Relaxed structures: amorphous SiO2/HfO2 with an oxide layer of 50% Eu and 50% Ta

Each slab has the added oxide between SiO2 below and HfO2 above. Learned potentials melted, quenched and relaxed it. DFT then relaxed only its middle, for up to 12 steps.

A slab (Eu4Hf24O112Si24Ta4), relaxed in r2SCAN:
168
Lattice="10.5 0 0 0 10.5 0 0 0 30" pbc="T T F"
O 6.88 1.986 5.463
O 9.453 3.037 5.452
O 0.9 5.006 5.556
O 8.8 5.603 5.677
O 7.811 8.13 5.698
O 8.746 0.333 5.835
O 3.539 5.602 5.854
Si 8.409 1.913 6.038
O 6.226 5.941 5.956
O 4.389 0.881 6.115
Si 9.922 4.499 6.072
O 1.839 7.519 6.066
O 4.967 3.49 6.161
Si 2.026 5.938 6.319
Si 7.684 6.596 6.299
Si 5.539 1.998 6.385
O 10.185 8.838 6.385
Si 8.664 9.329 6.446
O 2.057 10.131 6.367
Si 4.941 5.082 6.472
Si 1.22 8.806 6.809
Si 3.386 0.126 7.156
O 8.416 2.32 7.609
O 10.035 4.465 7.701
O 3.985 9.291 7.842
O 5.978 1.661 7.931
O 1.813 5.718 7.92
O 7.998 6.759 7.913
O 8.048 9.364 7.966
O 4.933 5.23 8.076
O 3.024 1.074 8.4
O 1.264 8.725 8.431
O 1.68 3.224 8.498
Si 0.859 4.606 8.615
O 5.887 7.891 8.625
Si 7.259 2.281 8.725
Si 7.469 8.053 8.765
Si 4.512 8.521 9.143
Si 2.751 2.349 9.33
O 6.708 3.69 9.344
Si 5.198 4.315 9.384
O 4.151 3.107 9.479
O 3.567 7.301 9.597
O 7.917 1.372 9.883
Si 0.717 8.97 9.893
O 10.105 10.155 9.856
O 0.393 4.933 10.121
O 0.211 7.528 10.447
O 7.797 8.201 10.374
O 4.809 9.455 10.445
Si 9.17 0.728 10.676
O 4.884 5.239 10.673
O 2.2 2.07 10.823
Si 3.815 6.419 10.94
O 1.945 9.374 10.857
Si 0.754 6.143 11.123
O 10.119 1.895 11.261
O 2.341 5.978 11.413
O 8.493 10.349 11.846
Si 7.813 8.893 11.867
Si 1.081 1.929 11.992
Si 4.806 8.938 11.999
O 4.496 7.353 12.055
O 6.335 9.085 12.534
Si 1.998 9.608 12.468
O 10.495 6.114 12.552
O 1.303 0.514 12.744
O 3.596 9.669 12.8
O 8.728 8.06 12.95
O 1.139 3.008 13.194
O 1.016 8.48 13.153
Si 10.218 7.494 13.37
O 9.124 2.806 14.603
O 3.317 7.836 14.829
Ta 0.384 2.8 15.007
O 10.092 7.221 14.953
O 6.121 3.808 15.448
O 6.252 6.793 15.379
O 0.974 1.091 15.467
Eu 8.05 8.085 15.777
O 1.004 4.479 15.877
O 3.914 1.022 15.982
Ta 4.721 7.63 15.965
O 5.968 9.298 16.01
Eu 1.528 7.125 16.131
O 9.043 9.959 16.209
Eu 7.795 2.962 16.418
Eu 4.456 3.178 16.407
O 3.69 6.026 16.654
Ta 5.037 0.126 17.114
Hf 0.067 0.245 17.103
O 10.157 2.502 17.056
O 6.087 1.716 17.202
O 1.261 8.991 17.242
O 8.691 4.868 17.503
O 4.014 8.749 17.474
Hf 0.195 4.385 17.766
O 7.997 7.611 18.07
O 0.626 6.35 18.319
O 2.415 4.056 18.389
O 5.301 4.112 18.479
Hf 3.772 5.583 18.585
O 3.8 0.444 18.68
O 9.181 0.12 18.777
O 1.212 0.336 18.89
O 5.621 6.682 18.878
Hf 2.578 9.288 18.922
O 6.221 10.293 18.922
Hf 7.563 5.726 18.975
Hf 7.88 9.18 19.269
O 3.076 7.219 19.459
O 0.203 3.526 19.571
O 7.562 3.682 19.61
O 9.096 5.811 20.245
O 4.046 2.383 20.335
Hf 0.268 6.997 20.301
Hf 10.46 0.146 20.427
Hf 4.997 0.47 20.363
Hf 2.219 3.504 20.354
Ta 5.604 3.64 20.367
O 9.42 8.69 20.443
O 3.963 4.896 20.549
Hf 4.906 7.441 20.597
O 4.015 9.232 20.575
O 1.346 8.843 20.709
Hf 9.187 3.474 20.81
O 6.448 5.4 20.947
O 6.595 8.621 20.875
O 9.176 1.617 20.973
O 1.453 1.784 21.032
O 6.388 1.899 20.979
O 1.358 5.363 20.986
O 0.078 0.091 22.561
O 5.329 0.094 22.565
O 0.077 3.586 22.557
O 5.328 3.591 22.565
O 0.076 7.09 22.557
O 5.328 7.091 22.564
O 2.609 0.09 22.756
O 7.859 0.095 22.759
O 2.608 3.592 22.752
O 7.857 3.593 22.759
O 2.607 7.091 22.757
O 7.857 7.094 22.764
Hf 1.493 1.84 23.038
Hf 6.743 1.844 23.048
Hf 1.495 5.339 23.039
Hf 6.745 5.343 23.049
Hf 1.495 8.841 23.04
Hf 6.746 8.845 23.047
Hf 4.081 0.09 24.148
Hf 9.332 0.093 24.148
Hf 4.079 3.591 24.148
Hf 9.333 3.591 24.146
Hf 4.081 7.09 24.149
Hf 9.335 7.091 24.148
O 0.131 1.842 24.517
O 5.379 1.841 24.524
O 0.131 5.339 24.514
O 5.379 5.342 24.523
O 0.131 8.836 24.516
O 5.379 8.84 24.52
O 2.936 1.843 24.564
O 8.188 1.844 24.573
O 2.936 5.34 24.569
O 8.19 5.342 24.575
O 2.937 8.842 24.57
O 8.189 8.847 24.574

A slab (Eu4Hf24O112Si24Ta4), relaxed in r2SCAN:
168
Lattice="10.5 0 0 0 10.5 0 0 0 30" pbc="T T F"
O 8.882 0.385 5.183
O 0.942 1.291 5.277
O 3.593 0.827 5.41
O 0.524 9.231 5.406
O 6.196 0.616 5.495
O 0.556 6.672 5.637
Si 10.387 0.167 5.763
O 2.601 3.229 5.918
Si 7.65 1.052 6.029
Si 2.325 1.642 6.019
O 7.774 2.646 5.976
O 9.667 4.363 6.134
O 2.803 8.039 6.142
O 5.389 7.23 6.325
Si 1.197 8.036 6.258
Si 4.857 0.524 6.394
O 7.023 5.058 6.399
O 4.294 5.002 6.73
Si 0.125 5.529 6.704
Si 8.195 3.984 6.755
Si 5.708 5.776 6.987
Si 4.173 8.086 7.003
Si 2.924 4.26 7.133
O 4.696 9.592 7.095
O 10.269 0.291 7.373
O 1.544 5.079 7.364
O 7.701 0.554 7.581
O 2.305 1.253 7.622
O 4.858 1.587 7.652
O 9.619 6.216 7.798
O 0.794 8.129 7.856
O 8.791 8.791 8.278
Si 8.999 10.402 8.283
O 8.339 3.732 8.352
Si 3.509 1.893 8.529
O 3.242 3.494 8.539
O 3.883 7.493 8.496
Si 9.894 7.629 8.534
O 5.988 5.991 8.574
Si 7.284 3.006 9.641
O 9.381 0.524 9.712
O 6.487 1.542 9.788
O 3.813 1.222 9.951
Si 4.473 8.092 9.953
O 5.348 9.527 10.008
O 6.089 4.046 10.062
Si 6.215 5.684 10.119
O 9.979 7.503 10.13
Si 5.268 0.634 10.436
O 5.26 6.867 10.722
O 3.154 8.433 10.758
O 1.308 10.287 10.825
O 8.307 2.891 10.856
O 7.631 5.831 10.929
Si 10.304 0.353 11.03
Si 10.036 8.07 11.648
O 10.46 1.828 11.709
Si 2.101 9.146 11.696
O 3.031 4.772 11.832
O 9.536 9.623 11.82
O 5.194 0.84 12.063
Si 9.237 2.818 12.142
O 1.055 7.99 12.135
Si 8.399 5.724 12.355
O 9.351 4.401 12.539
O 9.237 7.068 12.598
O 2.72 9.659 13.069
O 8.707 1.981 13.423
Si 4.859 1.191 13.614
Ta 3.134 4.794 13.564
O 7.347 5.818 13.584
O 4.974 7.75 13.704
O 3.809 2.389 14.046
O 6.246 1.937 14.204
O 2.64 6.577 14.236
O 4.982 5.032 14.257
O 1.625 4.007 14.434
O 4.757 10.324 14.509
Hf 3.328 8.583 14.631
Si 7.795 1.664 14.695
Ta 6.068 6.645 14.685
O 7.878 0.302 15.499
O 7.309 8.067 15.467
O 10.181 8.964 15.536
O 2.264 10.46 15.655
O 7.985 2.895 15.78
Eu 2.275 2.336 15.916
Eu 5.58 3.517 15.854
Eu 1.344 5.782 16.019
O 9.664 6.298 16.21
O 4.674 8.048 16.228
Eu 5.965 9.968 16.314
O 3.408 4.345 16.438
O 6.415 5.62 16.355
O 2.121 8.03 16.42
Ta 8.905 7.896 16.517
O 4.684 1.569 16.743
Ta 0.872 9.844 16.733
O 0.153 1.132 16.799
O 0.611 3.811 16.903
Hf 9.486 2.905 17.162
Hf 3.543 8.059 17.995
O 7.766 7.414 18.145
O 9.758 8.891 18.081
O 8.336 4.374 18.17
O 4.603 9.787 18.241
O 5.506 3.865 18.328
Hf 3.66 4.635 18.387
Hf 6.672 5.644 18.35
O 2.127 6.135 18.379
O 1.942 9.591 18.377
O 2.855 2.594 18.492
O 4.766 6.42 18.489
O 6.704 0.98 18.73
Hf 4.698 1.252 18.664
O 9.611 2.335 19.077
O 9.973 6.08 19.663
Hf 8.302 1.01 19.893
Hf 8.932 7.826 19.87
Hf 9.086 4.269 20.06
Hf 1.796 2.471 20.243
O 3.104 7.942 20.181
O 3.355 0.826 20.271
O 3.107 4.458 20.338
O 7.458 5.955 20.301
Hf 1.429 6.165 20.275
Hf 1.712 9.643 20.35
O 7.862 9.55 20.423
O 0.678 0.827 20.475
O 7.566 2.764 20.505
O 0.608 4.107 20.48
O 0.446 8.117 20.525
O 5.059 2.606 21.55
O 5.028 6.116 21.627
O 5.112 9.607 21.572
O 8.441 0.911 22.015
O 8.554 4.429 22.048
O 8.519 7.724 22
O 2.607 2.572 22.127
Hf 4.128 4.367 22.14
O 2.499 6.199 22.114
Hf 4.098 7.862 22.091
Hf 4.168 0.842 22.186
O 2.656 9.626 22.18
Hf 7.004 2.614 22.401
Hf 7.004 6.117 22.4
Hf 7.004 9.615 22.403
O 6.114 0.865 23.026
O 6.116 4.365 23.018
O 6.113 7.865 23.027
O 0.089 2.605 23.057
O 0.088 6.111 23.059
O 0.088 9.609 23.068
Hf 9.526 0.863 23.773
Hf 9.528 4.363 23.76
Hf 9.526 7.863 23.769
O 3.166 0.861 23.946
O 3.168 4.365 23.945
Hf 1.84 2.61 23.993
Hf 1.841 6.112 23.995
O 3.17 7.863 23.956
Hf 1.841 9.609 23.999
O 8.312 2.613 24.12
O 8.31 6.107 24.115
O 8.309 9.609 24.126
O 0.801 0.863 24.842
O 0.801 4.358 24.833
O 0.8 7.857 24.84

A slab (Eu4Hf24O112Si24Ta4), relaxed in r2SCAN:
168
Lattice="10.5 0 0 0 10.5 0 0 0 29" pbc="T T F"
O 8.595 2.858 5.016
O 0.786 3.398 5.192
O 10.207 0.818 5.281
O 5.875 2.416 5.338
O 2.65 5.409 5.355
O 3.262 2.797 5.491
Si 10.053 2.413 5.619
O 3.583 8.041 5.564
O 1.741 9.798 5.557
O 4.184 0.282 5.777
Si 7.246 3.088 5.918
Si 2.167 3.931 5.896
Si 4.482 1.883 6.022
O 9.866 8.601 5.975
O 5.073 6.066 6.129
Si 0.245 10.005 6.091
O 7.181 4.684 6.2
Si 3.532 6.531 6.168
O 7.477 7.368 6.166
Si 3.209 9.513 6.152
Si 6.567 6.095 6.703
Si 8.673 8.107 6.999
O 10.048 2.59 7.229
O 7.49 2.323 7.327
O 2.063 4.099 7.53
O 4.572 2.184 7.611
O 2.935 6.519 7.689
O 0.291 10.341 7.681
O 3.147 9.309 7.754
O 8.343 9.506 7.793
Si 8.811 2.454 8.249
O 6.499 6.269 8.324
O 8.938 7.068 8.268
Si 2.335 5.307 8.601
O 8.529 4.141 8.668
Si 9.527 10.202 8.691
Si 8.145 5.738 8.907
Si 5 1.642 9.095
O 9.067 1.191 9.177
O 4.779 0.072 9.261
Si 3.526 9.546 9.316
O 0.975 5.479 9.49
O 3.568 4.986 9.573
O 6.462 1.97 9.726
O 4.086 8.181 10.004
O 9.747 9.426 10.048
O 3.966 2.416 10.12
O 2.326 10.222 10.203
O 8.88 5.922 10.385
Si 4.235 3.951 10.564
Si 10.482 6 10.668
O 5.825 4.173 10.803
O 0.541 7.463 11.041
Si 6.798 2.845 11.088
O 0.807 1.729 11.309
O 8.342 3.077 11.304
Si 10.149 8.747 11.427
Si 1.654 0.402 11.55
Si 4.727 7.965 11.495
O 6.332 8.302 11.485
O 3.433 4.029 12.002
O 4.555 6.392 11.972
O 0.19 5.252 12.135
O 0.676 9.701 12.24
O 8.878 8.256 12.28
O 6.118 2.147 12.421
O 3.936 8.849 12.532
Si 7.373 8.778 12.641
Eu 10.072 2.943 12.678
O 7.563 10.398 12.713
O 2.646 0.586 12.816
Si 3.775 5.377 12.931
Eu 4.08 2.052 13.39
O 2.34 5.944 13.404
Si 0.733 5.793 13.673
Ta 7.204 1.224 14.044
O 8.235 2.837 14.03
Eu 2.388 8.823 14.005
O 4.628 4.642 14.073
O 6.905 8.201 14.075
O 0.479 7.247 14.394
O 0.114 4.574 14.495
O 5.515 0.881 14.652
O 0.158 1.857 14.783
O 3.954 7.516 15.048
O 8.295 0.335 15.365
Hf 5.737 7.563 15.529
O 3.605 2.527 15.584
O 0.186 9.607 15.63
O 3.287 10.108 15.558
Eu 8.731 4.224 15.822
O 8.778 6.548 15.874
Hf 4.742 4.204 16.033
O 6.518 3.09 16.075
Ta 9.958 0.923 16.162
O 6.115 5.74 16.203
Ta 9.998 7.888 16.223
Ta 3.401 0.976 16.694
O 3.052 5.063 16.708
O 8.832 2.309 17.017
O 1.608 1.419 17.17
O 5.957 7.92 17.513
O 0.667 7.301 17.62
O 8.966 8.684 17.611
O 5.078 1.318 17.676
O 0.173 4.229 17.8
Hf 1.632 5.513 17.922
Hf 6.899 2.508 17.974
O 5.3 4.077 18.056
O 10.173 0.466 18.2
O 7.968 4.54 18.184
Hf 6.521 5.942 18.325
O 7.366 0.522 18.463
O 3.143 10.339 18.515
Hf 7.094 9.048 18.737
Hf 1.461 0.798 19.128
O 7.895 7.088 19.212
Hf 9.604 4.058 19.475
O 2.657 5.22 19.5
Hf 9.806 7.863 19.544
Hf 4.615 0.717 19.607
O 3.051 2.179 19.618
O 8.2 2.61 19.717
Hf 4.156 4.013 19.723
Hf 8.994 0.795 19.757
O 10.494 5.937 19.921
O 0.26 2.3 20.03
O 5.644 2.411 20.046
O 5.559 5.653 20.013
O 0.613 9.493 20.038
O 5.641 9.526 20.024
O 8.486 9.369 20.141
O 4.422 0.657 21.706
O 9.673 0.663 21.7
O 4.418 4.16 21.703
O 9.667 4.162 21.701
O 4.421 7.66 21.706
O 9.67 7.654 21.703
O 1.698 0.655 21.902
O 6.95 0.657 21.893
O 1.696 4.157 21.906
O 6.946 4.157 21.894
O 1.698 7.651 21.905
O 6.947 7.657 21.895
Hf 0.583 2.406 22.188
Hf 5.832 2.406 22.184
Hf 0.582 5.904 22.193
Hf 5.831 5.907 22.183
Hf 0.585 9.404 22.187
Hf 5.831 9.407 22.188
Hf 3.169 0.654 23.291
Hf 8.419 0.657 23.283
Hf 3.17 4.154 23.292
Hf 8.416 4.156 23.285
Hf 3.169 7.653 23.294
Hf 8.417 7.655 23.285
O 2.021 2.405 23.718
O 4.462 2.406 23.657
O 7.269 2.406 23.711
O 9.71 2.409 23.656
O 2.022 5.904 23.724
O 4.465 5.907 23.66
O 7.27 5.907 23.709
O 9.711 5.906 23.665
O 2.02 9.403 23.716
O 4.463 9.409 23.663
O 7.27 9.407 23.711
O 9.711 9.409 23.654

A slab (Eu4Hf24O112Si24Ta4), relaxed in r2SCAN:
168
Lattice="10.5 0 0 0 10.5 0 0 0 29" pbc="T T F"
O 2.804 2.815 5.111
O 8.186 3.61 5.093
O 4.209 0.537 5.322
O 5.684 2.677 5.259
O 9.304 6.249 5.349
O 0.268 4.088 5.432
O 7.726 0.898 5.476
O 0.856 7.983 5.534
Si 4.201 2.12 5.684
Si 7.235 2.443 5.767
Si 9.264 4.665 5.766
O 3.549 8.567 5.842
O 8.827 8.846 5.775
O 6.186 9.282 5.755
Si 1.425 3.113 6.003
Si 9.853 7.605 6.085
Si 4.667 9.713 6.143
Si 7.643 9.903 6.168
O 0.707 1.694 6.397
Si 2.077 8.446 6.517
O 1.689 9.894 7.122
O 4.124 2.274 7.29
O 8.797 4.752 7.32
O 7.365 2.613 7.389
O 1.978 3.761 7.388
Si 0.971 0.713 7.68
O 10.065 7.369 7.712
O 4.688 10.034 7.731
O 2.145 7.383 7.75
O 7.71 10.076 7.779
Si 2.926 2.761 8.257
Si 7.881 3.848 8.307
O 10.11 0.345 8.442
Si 6.172 9.943 8.634
O 1.993 1.491 8.687
Si 0.854 7.152 8.715
O 6.7 4.564 9.112
O 8.954 2.879 9.175
O 6.257 8.391 9.165
O 1.404 5.728 9.325
Si 9.203 1.306 9.409
O 3.203 3.549 9.595
O 6.297 0.433 9.858
O 4.234 5.705 9.925
O 0.646 8.175 9.958
Si 2.698 5.033 10.105
Si 5.712 5.121 10.331
Si 6.208 7.978 10.724
O 8.935 0.855 10.85
O 6.53 6.406 10.9
O 4.757 8.417 11.298
O 5.721 4.007 11.486
Si 0.805 8.48 11.542
O 2.168 4.892 11.576
O 7.387 8.689 11.636
O 0.768 10.084 11.833
Eu 7.054 0.442 12
O 2.235 7.934 12.099
O 5.252 1.565 12.422
O 10.083 7.807 12.394
Si 3.807 7.949 12.534
Si 5.284 3.08 12.777
O 4.169 6.46 13.017
Si 0.218 0.146 13.257
Ta 8.33 7.826 13.279
O 9.116 10.344 13.445
O 0.657 1.689 13.582
O 4.165 3.874 13.594
Eu 2.35 5.165 13.643
O 8.339 6.024 13.67
O 4.084 9.042 13.74
O 6.338 7.672 13.779
O 6.556 3.37 13.866
O 0.119 4.763 14.29
Eu 5.746 5.561 14.418
O 0.962 9.728 14.424
O 6.526 10.126 14.376
O 8.905 2.638 14.558
Si 5.516 8.883 14.556
Ta 0.272 2.907 15.04
O 2.565 6.997 15.033
O 8.61 8.158 15.084
Si 7.493 3.089 15.191
O 2.212 3.339 15.424
Hf 9.322 5.828 15.584
Ta 1.678 8.448 15.625
Eu 8.419 10.425 15.703
O 7.629 4.615 15.794
O 5.178 8.286 16.013
O 7.082 1.824 16.128
O 4.695 4.487 16.114
O 0.157 7.505 16.13
O 4.281 1.744 16.231
O 10.383 1.446 16.284
Si 3.635 3.213 16.251
O 10.268 4.348 16.567
O 1.858 9.114 17.384
O 6.938 9.914 17.473
Hf 5.642 1.047 17.569
O 9.133 6.337 17.831
O 6.419 6.395 17.839
O 3.384 3.523 17.858
O 9.531 9.889 17.917
O 3.899 6.537 18.04
Hf 5.25 8.117 18.051
O 4.352 10.001 18.083
O 5.959 2.956 18.212
O 1.093 6.253 18.181
Hf 10.3 1.354 18.32
O 0.963 2.988 18.282
O 8.979 2.989 18.323
Hf 5.142 4.817 18.263
Hf 0.07 8.048 18.287
Ta 10.484 4.651 18.536
O 1.469 0.877 19.306
Hf 7.773 6.446 19.425
Hf 7.917 9.877 19.391
O 6.676 0.984 19.457
O 6.707 8.244 19.531
Hf 2.861 9.912 19.457
Hf 2.563 2.847 19.554
Hf 7.489 2.864 19.591
Hf 2.593 6.443 19.563
O 6.686 4.755 19.734
O 1.468 8.255 19.703
O 1.431 4.646 19.922
O 9.228 8.11 19.866
O 4.002 8.174 19.937
O 9.164 1.063 19.989
O 3.859 1.262 19.973
O 3.972 4.695 19.976
O 9.247 4.892 19.993
O 2.802 2.929 21.608
O 8.053 2.937 21.611
O 2.807 6.435 21.607
O 8.055 6.434 21.613
O 2.805 9.94 21.611
O 8.056 9.934 21.612
O 0.08 2.935 21.808
O 5.331 2.932 21.805
O 0.083 6.433 21.801
O 5.333 6.435 21.809
O 0.082 9.934 21.809
O 5.335 9.935 21.802
Hf 4.216 1.183 22.095
Hf 9.468 1.184 22.096
Hf 4.22 4.683 22.091
Hf 9.467 4.684 22.096
Hf 4.221 8.185 22.093
Hf 9.469 8.183 22.096
Hf 1.554 2.933 23.195
Hf 6.801 2.933 23.195
Hf 1.555 6.432 23.19
Hf 6.805 6.433 23.198
Hf 1.555 9.934 23.197
Hf 6.804 9.934 23.195
O 0.406 1.184 23.623
O 2.847 1.185 23.571
O 5.655 1.183 23.622
O 8.096 1.186 23.566
O 0.408 4.686 23.621
O 2.849 4.683 23.561
O 5.656 4.684 23.62
O 8.098 4.685 23.571
O 0.408 8.181 23.622
O 2.849 8.185 23.563
O 5.657 8.187 23.623
O 8.099 8.184 23.569

A slab (Eu4Hf24O112Si24Ta4), relaxed in r2SCAN:
168
Lattice="10.5 0 0 0 10.5 0 0 0 30" pbc="T T F"
O 7.322 1.73 5.495
O 6.641 9.567 5.575
O 9.236 10.458 5.604
O 0.609 8.67 5.72
O 7.77 4.581 5.813
O 7.495 7.1 5.761
Si 7.697 0.242 6.047
O 1.306 0.767 5.964
O 10.034 6.24 6.026
O 2.22 6.694 6.221
O 4.83 7.526 6.163
Si 6.352 8.117 6.307
Si 0.179 10.134 6.258
O 3.028 2.708 6.434
Si 7.357 3.101 6.402
Si 8.454 5.959 6.403
O 4.219 4.967 6.523
Si 0.727 7.261 6.521
Si 3.73 6.478 6.787
O 5.844 3.1 7.019
Si 1.938 1.7 7.136
Si 4.263 3.494 7.19
O 8.655 2.882 7.33
O 7.672 0.173 7.681
O 0.671 2.4 7.937
O 6.643 8.289 7.89
O 0.143 10.117 7.889
O 8.443 6.073 8.036
O 0.541 7.594 8.121
O 2.887 0.908 8.222
O 3.634 6.554 8.385
Si 9.725 2.888 8.518
Si 7.491 9.409 8.69
O 3.903 3.24 8.782
Si 0.024 8.908 8.969
O 10.012 4.357 9.152
O 8.915 8.777 9.152
Si 3.465 1.809 9.469
Si 9.058 5.617 9.463
O 9.061 2.03 9.764
Si 3.837 6.9 9.919
O 4.744 0.981 9.976
O 6.836 9.738 10.089
O 5.179 7.742 10.16
O 10.053 6.616 10.301
O 0.772 9.364 10.327
O 7.896 5.247 10.551
O 2.629 7.737 10.568
O 3.933 5.53 10.737
O 2.526 2.005 10.802
Si 6.112 8.666 11.046
Si 8.433 1.845 11.28
O 6.797 1.624 11.368
Si 5.386 0.889 11.454
Si 1.704 8.692 11.487
O 1.464 5.344 11.711
Si 0.177 6.291 11.775
O 5.297 9.798 11.926
O 9.037 0.582 12.026
O 8.6 3.253 12.101
Si 8.202 4.816 12.114
Si 3.05 5.259 12.057
O 6.939 7.926 12.181
Si 2.999 2.255 12.375
O 0.595 7.763 12.376
O 3.415 3.792 12.5
O 4.423 1.508 12.58
O 9.515 5.636 12.653
O 2.497 9.385 12.678
O 7.048 5.243 13.139
O 3.44 6.318 13.222
Eu 8.288 9.479 13.244
O 1.987 1.896 13.574
Eu 4.935 8.285 13.812
O 6.481 9.688 14.597
Si 6.922 5.676 14.728
Eu 1.427 8.706 14.671
O 9.78 9.739 14.714
O 5.422 6.263 14.905
O 2.658 4.073 15.061
O 1.42 6.473 15.108
Ta 3.145 5.927 15.221
O 7.998 6.807 15.271
O 3.474 8.025 15.384
Ta 1.66 2.414 15.451
O 7.217 4.236 15.472
O 10.398 2.979 15.604
O 1.338 0.5 15.823
Hf 8.654 3.526 16.506
Eu 6.599 0.006 16.611
Hf 10.072 10.271 16.624
O 0.266 8.423 16.702
Hf 9.069 7.329 16.979
O 8.616 1.413 17.059
O 5.143 1.53 17.056
O 9.361 5.22 17.073
O 3.669 5.509 17.078
O 2.44 2.512 17.227
O 8.341 9.201 17.174
Hf 3.836 1.815 18.387
O 7.85 3.514 18.539
O 7.797 6.708 18.539
O 0.034 0.317 18.631
O 5.486 9.877 18.609
O 2.91 10.369 18.658
O 10.371 3.463 18.848
O 4.797 3.696 18.82
O 10.31 6.862 18.771
O 5.125 7.148 18.847
Ta 3.971 5.526 18.892
O 2.695 7.236 18.884
Hf 9.224 1.814 19.056
Hf 9.131 5.225 19.159
Ta 3.849 8.786 19.246
O 2.431 4.984 19.89
O 7.62 1.526 20.14
O 2.361 1.897 20.094
Hf 1.286 0.057 20.224
Hf 6.343 3.471 20.172
Hf 6.693 7.006 20.212
Hf 1.058 7.204 20.228
Hf 1.221 3.472 20.343
Hf 6.476 10.367 20.334
O 7.571 8.781 20.404
O 5.166 1.76 20.613
O 7.649 5.155 20.556
O 2.479 8.902 20.621
O 5.151 5.322 20.652
O 0.031 8.854 20.734
O 10.384 1.737 20.783
O 10.476 5.302 20.774
O 5.015 8.82 20.8
O 1.055 0.031 22.383
O 6.304 0.031 22.373
O 1.054 3.529 22.38
O 6.302 3.534 22.373
O 1.056 7.034 22.379
O 6.304 7.03 22.371
O 3.777 0.034 22.566
O 9.03 0.032 22.573
O 3.773 3.531 22.565
O 9.028 3.533 22.573
O 3.778 7.032 22.573
O 9.026 7.035 22.567
Hf 4.893 1.783 22.852
Hf 10.145 1.783 22.865
Hf 4.891 5.281 22.854
Hf 10.141 5.285 22.858
Hf 4.893 8.784 22.852
Hf 10.145 8.782 22.863
Hf 2.312 0.031 23.964
Hf 7.557 0.03 23.959
Hf 2.307 3.53 23.962
Hf 7.554 3.531 23.959
Hf 2.307 7.031 23.963
Hf 7.554 7.031 23.958
O 1.012 1.783 24.34
O 6.261 1.784 24.326
O 1.009 5.286 24.331
O 6.257 5.282 24.33
O 1.015 8.781 24.338
O 6.261 8.783 24.327
O 3.457 1.782 24.382
O 8.702 1.782 24.386
O 3.451 5.278 24.383
O 8.699 5.284 24.382
O 3.457 8.785 24.382
O 8.703 8.78 24.386
